Relaxed surfaces of TaGa2Al (I-4m2)

Miller indices refer to the conventional cell with roughly a = 3.8 Å, c = 8.6 Å. A slab's termination, or an adsorbate's site, needn't be the most stable one. Unless it was free, the lattice is the bulk crystal's, which may come from another functional.

A (112) slab with C added as an adsorbate (4 Al, 1 C, 8 Ga and 4 Ta atoms), relaxed in RPBE with the first 8 atoms held:
17
Lattice="5.164 0 0 0 5.4508 0 0 0 21.8448" pbc="T T F"
Ga 5.14 2.704 5.814
Ga 2.553 4.159 6.147
Al 2.555 1.321 6.187
Ta 5.096 5.441 6.339
Ga 1.099 1.385 8.493
Ta 3.711 2.721 8.453
Al 1.107 4.079 8.494
Ga 3.628 5.444 8.548
Al 4.842 1.366 10.797
Ga 2.401 2.808 10.789
Ta 2.266 0.087 10.935
Ga 4.911 4.1 10.926
Ta 1.139 2.132 13.009
C 2.195 0.368 13.173
Al 3.177 4.039 13.177
Ga 3.852 1.468 13.635
Ga 0.532 4.76 13.79

A (112) slab with C added as an adsorbate (4 Al, 1 C, 8 Ga and 4 Ta atoms), relaxed in RPBE with the first 8 atoms held:
17
Lattice="5.164 0 0 0 5.4508 0 0 0 21.8448" pbc="T T F"
Ga 5.14 2.704 5.814
Ga 2.553 4.159 6.147
Al 2.555 1.321 6.187
Ta 5.096 5.441 6.339
Ga 1.099 1.385 8.493
Ta 3.711 2.721 8.453
Al 1.107 4.079 8.494
Ga 3.628 5.444 8.548
Ga 2.382 2.693 10.786
Ga 4.887 4.091 10.83
Al 4.909 1.326 10.891
Ta 2.304 5.419 10.907
Ga 3.362 1.502 13.149
Ta 0.909 2.898 13.097
Al 3.42 4.148 13.233
Ga 0.814 0.336 13.81
C 5.077 4.086 14.3

A (112) slab with C added as an adsorbate (4 Al, 1 C, 8 Ga and 4 Ta atoms), relaxed in RPBE with the first 8 atoms held:
17
Lattice="5.164 0 0 0 5.4508 0 0 0 21.8448" pbc="T T F"
Ga 5.14 2.704 5.814
Ga 2.553 4.159 6.147
Al 2.555 1.321 6.187
Ta 5.096 5.441 6.339
Ga 1.099 1.385 8.493
Ta 3.711 2.721 8.453
Al 1.107 4.079 8.494
Ga 3.628 5.444 8.548
Al 4.914 1.341 10.76
Ta 2.304 0.01 10.903
Ga 2.404 2.742 10.853
Ga 4.907 4.123 10.875
Ga 3.568 1.32 13.085
Ta 0.892 2.749 13.094
Al 3.499 4.042 13.299
Ga 0.966 0.182 13.886
C 1.811 3.899 14.381

A (112) slab (4 Al, 8 Ga and 4 Ta atoms), relaxed in RPBE with the first 8 atoms held:
16
Lattice="5.164 0 0 0 5.4508 0 0 0 21.8448" pbc="T T F"
Ga 5.14 2.704 5.814
Ga 2.553 4.159 6.147
Al 2.555 1.321 6.187
Ta 5.096 5.441 6.339
Ga 1.099 1.385 8.493
Ta 3.711 2.721 8.453
Al 1.107 4.079 8.494
Ga 3.628 5.444 8.548
Al 4.908 1.356 10.846
Ga 2.383 2.721 10.796
Ga 4.915 4.112 10.848
Ta 2.304 5.45 10.891
Ta 0.918 2.718 13.008
Ga 3.464 1.433 13.191
Al 3.457 4.048 13.152
Ga 0.875 5.431 13.529
